Relaxed surfaces of Y3Pd5 (Cmcm)

Miller indices refer to the conventional cell with roughly a = 9.2 Å, b = 7.1 Å, c = 9.6 Å. A slab's termination, or an adsorbate's site, needn't be the most stable one. Unless it was free, the lattice is the bulk crystal's, which may come from another functional.

A (001) slab (20 Pd and 12 Y atoms), relaxed in r2SCAN with the first 16 atoms held:
32
Lattice="5.8114 0 0 -1.4285 5.6331 0 0 0 32.5572" pbc="T T F"
Pd 0.817 1.051 12.449
Y 3.658 1.676 12.91
Y 0.725 3.957 12.91
Pd 3.566 4.583 13.371
Pd 3.242 0.015 15.309
Y 0.531 0.683 15.309
Pd 2.279 2.929 15.309
Pd -0.782 3.146 15.309
Pd 3.566 4.583 17.248
Y 3.658 1.676 17.709
Y 0.725 3.957 17.709
Pd 0.817 1.051 18.17
Pd 5.165 2.487 20.108
Pd 2.104 2.704 20.108
Y 3.852 4.95 20.108
Pd 1.141 5.618 20.108
Pd 3.607 4.636 7.684
Y 3.679 1.744 8.223
Y 0.786 3.995 8.223
Pd 0.872 1.121 8.5
Pd 2.566 0.009 10.501
Pd -0.622 2.49 10.501
Y 3.867 4.97 10.453
Pd 2.114 2.718 10.554
Pd 0.821 1.056 22.109
Y 3.655 1.661 22.501
Y 0.712 3.952 22.501
Pd 3.579 4.6 22.97
Pd 3.13 0.006 24.744
Pd 2.215 2.847 24.678
Pd -0.764 3.036 24.744
Y 0.436 0.561 24.959

A (111) slab (30 Pd and 18 Y atoms), relaxed in r2SCAN:
48
Lattice="5.8114 0 0 1.4285 11.1288 0 0 0 28.5291" pbc="T T F"
Pd 6.418 7.18 7.706
Y 0.696 2.309 8.039
Pd 5.026 4.852 8.044
Pd 3.535 1.477 8.306
Pd 2.059 4.825 8.253
Y 3.496 7.428 8.392
Pd 3.281 10.404 8.443
Y 6.294 9.909 8.606
Y 3.812 3.656 10.144
Y 6.436 6.287 10.344
Pd 5.264 1.017 10.465
Pd 1.063 3.321 10.656
Pd 2.187 8.904 10.713
Pd 4.954 8.823 10.806
Y 2.266 0.46 10.869
Pd 3.497 6.402 11.132
Pd 5.165 4.524 12.538
Pd 3.767 2.077 12.778
Y 6.529 10.4 12.81
Pd 0.68 1.963 12.982
Pd 1.791 7.498 13.075
Pd 3.56 9.706 13.122
Y 2.205 4.59 13.275
Y 4.887 7.167 13.614
Y 2.451 0.834 14.915
Y 5.133 3.411 15.254
Pd 5.205 9.424 15.408
Pd 5.546 0.503 15.454
Pd 0.846 6.038 15.547
Y 2.237 8.73 15.719
Pd 3.571 5.924 15.752
Pd 2.173 3.477 15.991
Pd 3.84 1.599 17.397
Y 5.071 7.541 17.66
Pd 3.812 10.307 17.723
Pd 6.579 10.226 17.816
Pd 6.275 4.68 17.873
Pd 2.073 6.984 18.064
Y 0.902 1.714 18.185
Y 3.526 4.345 18.385
Y 2.472 9.221 19.923
Y 3.841 0.573 20.138
Pd 5.485 8.726 20.087
Pd 3.803 6.524 20.223
Pd 5.278 3.176 20.276
Pd 2.311 3.149 20.485
Y 0.83 5.692 20.49
Pd 0.92 0.821 20.823

A (110) slab (20 Pd and 12 Y atoms), relaxed in r2SCAN:
32
Lattice="5.8114 0 0 0 9.5978 0 0 0 26.5356" pbc="T T F"
Pd 2.177 2.399 8.156
Y 5.094 2.399 8.366
Pd 5.141 5.276 8.81
Pd 5.141 9.121 8.81
Y 2.203 4.926 9.302
Y 2.203 9.471 9.302
Pd 3.755 7.198 10.197
Pd 0.698 7.198 10.329
Pd 0.856 2.399 10.657
Pd 3.599 2.399 10.707
Y 5.105 0.034 11.565
Y 5.105 4.765 11.565
Pd 2.159 0.443 12.192
Pd 2.159 4.356 12.192
Y 2.392 7.198 12.626
Pd 5.443 7.198 13.179
Pd 0.466 2.399 13.356
Y 3.517 2.399 13.91
Pd 3.75 5.242 14.344
Pd 3.75 9.155 14.344
Y 0.804 4.832 14.97
Y 0.804 9.564 14.97
Pd 2.309 7.198 15.829
Pd 5.053 7.198 15.879
Pd 5.211 2.399 16.206
Pd 2.154 2.399 16.339
Y 3.705 0.127 17.233
Y 3.705 4.672 17.233
Pd 0.767 0.477 17.725
Pd 0.767 4.322 17.725
Y 0.815 7.198 18.17
Pd 3.732 7.198 18.38

A (112) slab (30 Pd and 18 Y atoms), relaxed in r2SCAN:
48
Lattice="5.8114 0 0 2.8569 14.8001 0 0 0 26.2392" pbc="T T F"
Y 7.656 11.704 8.106
Pd 4.647 12.113 8.061
Y 0.723 0.252 8.591
Y 2.047 7.725 8.605
Pd 6.406 14.251 8.555
Pd 4.91 7.429 9.176
Pd 5.124 2.743 9.31
Pd 2.145 2.658 9.437
Pd 6.588 5.162 9.536
Pd 6.3 9.827 9.577
Pd 3.57 9.922 9.555
Y 3.614 4.992 10.415
Pd 8.09 13.105 10.498
Y 5.094 12.416 10.691
Y 3.839 0.903 10.956
Pd 3.166 7.781 11.337
Pd 1.137 0.337 11.397
Y 6.248 7.206 11.661
Y 0.713 3.225 11.884
Y 2.105 10.555 11.979
Pd 4.973 9.847 12.117
Pd 3.544 3.055 12.739
Pd 6.648 13.304 12.978
Pd 2.276 5.595 13.102
Pd 3.536 13.078 13.137
Pd 4.975 5.368 13.261
Pd 5.222 0.817 13.5
Pd 6.649 8.826 14.122
Y 3.706 8.117 14.26
Y 2.242 0.647 14.356
Y 5.375 11.467 14.578
Pd 1.817 3.536 14.842
Pd 2.645 10.891 14.902
Y 4.927 2.97 15.283
Y 6.529 6.256 15.549
Pd 3.533 5.567 15.742
Y 8.008 13.68 15.824
Pd 2.242 8.75 16.684
Pd 5.323 8.845 16.663
Pd 5.035 13.511 16.703
Pd 0.809 1.215 16.802
Pd 3.642 1.13 16.929
Pd 6.713 11.244 17.063
Y 2.232 3.62 17.648
Y 3.765 10.947 17.634
Pd 5.216 4.421 17.684
Y 3.966 6.968 18.133
Pd 6.976 6.56 18.179

A (113) slab (40 Pd and 24 Y atoms), relaxed in r2SCAN:
64
Lattice="5.8114 0 0 -1.526 19.4345 0 0 0 25.362" pbc="T T F"
Y 2.056 6.353 7.933
Pd 5.165 1.502 7.957
Pd 2.117 1.265 8.14
Y 1.87 10.319 8.127
Y 0.635 15.516 8.108
Pd 3.588 16.057 8.142
Pd 4.7 10.69 8.177
Pd 0.83 3.798 8.436
Pd 4.898 6.009 8.467
Y 2.502 18.613 8.76
Pd 0.601 12.794 8.978
Y 3.558 13.446 9.127
Pd -0.264 18.071 9.197
Y 3.598 3.391 9.32
Pd 0.499 8.262 9.288
Pd 3.57 8.35 9.292
Y 0.669 1.373 10.484
Pd 2.185 15.867 10.498
Pd -0.854 15.7 10.602
Pd 3.164 5.943 10.671
Pd 2.234 11.285 10.747
Y -0.736 10.592 10.843
Y 0.44 5.307 10.877
Pd 3.516 0.953 11.016
Pd 3.651 18.121 11.343
Y 0.91 13.746 11.746
Pd 4.979 7.813 11.796
Y 2.1 8.532 11.788
Pd 2.249 3.406 12.043
Pd 3.946 13.21 11.997
Y 0.704 17.824 12.038
Pd 4.921 3.197 12.125
Pd 0.89 11.022 13.238
Pd 3.562 10.814 13.32
Y 3.582 15.83 13.324
Pd 1.865 1.009 13.365
Y 4.901 0.473 13.616
Y 3.711 5.688 13.574
Pd 0.832 6.406 13.566
Pd 0.634 15.534 14.019
Pd 2.296 13.266 14.346
Y 0.736 3.628 14.519
Y -0.44 8.913 14.485
Pd 3.577 2.934 14.615
Pd 2.648 8.276 14.691
Pd -0.672 17.954 14.76
Y -0.669 12.847 14.878
Pd 2.1 17.787 14.864
Y 2.214 10.829 16.042
Pd 2.241 5.869 16.07
Pd 5.313 5.958 16.074
Y 2.254 0.774 16.235
Pd 4.55 15.583 16.165
Pd 5.21 1.426 16.384
Y 1.783 15.041 16.602
Pd 0.913 8.21 16.895
Pd 4.982 10.422 16.926
Pd 1.112 3.529 17.185
Y 3.941 3.901 17.235
Pd 3.694 12.955 17.222
Pd 0.697 17.597 17.22
Y 3.651 18.138 17.254
Y 3.755 7.866 17.429
Pd 0.646 12.717 17.405

A (100) slab (30 Pd and 18 Y atoms), relaxed in r2SCAN with the first 16 atoms held:
48
Lattice="7.1373 0 0 0 9.5978 0 0 0 27.2018" pbc="T T F"
Y 3.569 0 12.237
Y 3.569 4.799 12.237
Pd 5.571 2.399 12.416
Pd 1.566 7.198 12.416
Pd 2.003 2.399 12.928
Pd 5.135 7.198 12.928
Y 0 0 13.107
Y 0 4.799 13.107
Pd 2.238 0.461 14.965
Pd 0.142 2.399 14.965
Y 4.434 2.399 14.965
Pd 2.238 4.338 14.965
Pd 4.9 5.26 14.965
Y 2.704 7.198 14.965
Pd 6.995 7.198 14.965
Pd 4.9 9.137 14.965
Y 0 0 7.762
Y 0 4.799 7.762
Pd 1.847 2.399 7.897
Pd 5.291 7.198 7.897
Pd 5.573 2.399 8.367
Pd 1.565 7.198 8.367
Y 3.569 0 8.545
Y 3.569 4.799 8.545
Pd 5.773 0.428 10.356
Y 0.809 2.399 10.39
Pd 3.685 2.399 10.394
Pd 5.773 4.371 10.356
Pd 1.364 5.227 10.356
Pd 3.452 7.198 10.394
Y 6.328 7.198 10.39
Pd 1.364 9.169 10.356
Y 0 0 16.877
Y 0 4.799 16.877
Pd 1.9 2.399 17.03
Pd 5.237 7.198 17.03
Pd 5.709 2.399 17.432
Pd 1.429 7.198 17.432
Y 3.569 0 17.722
Y 3.569 4.799 17.722
Pd 3.702 2.399 19.245
Pd 3.435 7.198 19.245
Pd 5.846 0.534 19.451
Pd 5.846 4.265 19.451
Pd 1.292 5.333 19.451
Pd 1.292 9.063 19.451
Y 0.881 2.399 19.626
Y 6.257 7.198 19.626

A (310) slab (40 Pd and 24 Y atoms), relaxed in r2SCAN:
64
Lattice="9.5978 0 0 0 11.6471 0 0 0 26.4306" pbc="T T F"
Pd 7.198 2.523 7.978
Pd 2.399 8.473 8.216
Y 7.198 5.647 8.606
Pd 0.409 6.374 8.69
Pd 4.39 6.374 8.69
Pd 7.198 11.141 8.69
Y 0.021 1.153 8.786
Y 4.778 1.153 8.786
Pd 2.399 10.97 9.224
Y 2.399 4.333 9.28
Y 4.934 9.128 9.266
Y 9.463 9.128 9.266
Pd 5.24 3.838 9.605
Pd 9.157 3.838 9.605
Pd 2.399 1.765 10.487
Pd 7.198 1.964 10.54
Pd 2.399 7.105 10.451
Pd 7.198 7.771 10.497
Pd 0.455 11.423 11.233
Pd 4.344 11.423 11.233
Y 7.198 10.964 11.435
Y 4.842 6.154 11.52
Y 9.554 6.154 11.52
Pd 7.198 4.481 11.573
Y 2.399 9.379 12.01
Pd 2.399 4.325 12.069
Y 0.045 2.567 12.174
Y 4.754 2.567 12.174
Pd 5.292 8.959 12.267
Pd 9.104 8.959 12.267
Pd 2.399 0.726 13.071
Pd 7.198 7.001 13.146
Pd 2.399 6.785 13.284
Pd 7.198 1.412 13.36
Pd 0.493 4.826 14.164
Pd 4.305 4.826 14.164
Y 4.844 11.218 14.257
Y 9.553 11.218 14.257
Y 7.198 4.406 14.42
Pd 7.198 9.461 14.362
Y 0.044 7.631 14.91
Y 4.755 7.631 14.91
Pd 2.399 9.305 14.857
Y 2.399 2.821 14.996
Pd 5.254 2.362 15.197
Pd 9.143 2.362 15.197
Pd 2.399 0.175 15.891
Pd 7.198 0.373 15.943
Pd 2.399 6.015 15.933
Pd 7.198 6.68 15.98
Pd 0.441 9.947 16.825
Pd 4.358 9.947 16.825
Pd 7.198 2.815 17.207
Y 0.135 4.657 17.165
Y 4.664 4.657 17.165
Y 7.198 9.453 17.151
Y 4.82 0.985 17.645
Y 9.577 0.985 17.645
Pd 2.399 2.644 17.741
Pd 5.208 7.411 17.74
Pd 9.188 7.411 17.74
Y 2.399 8.138 17.825
Pd 7.198 5.312 18.214
Pd 2.399 11.262 18.452
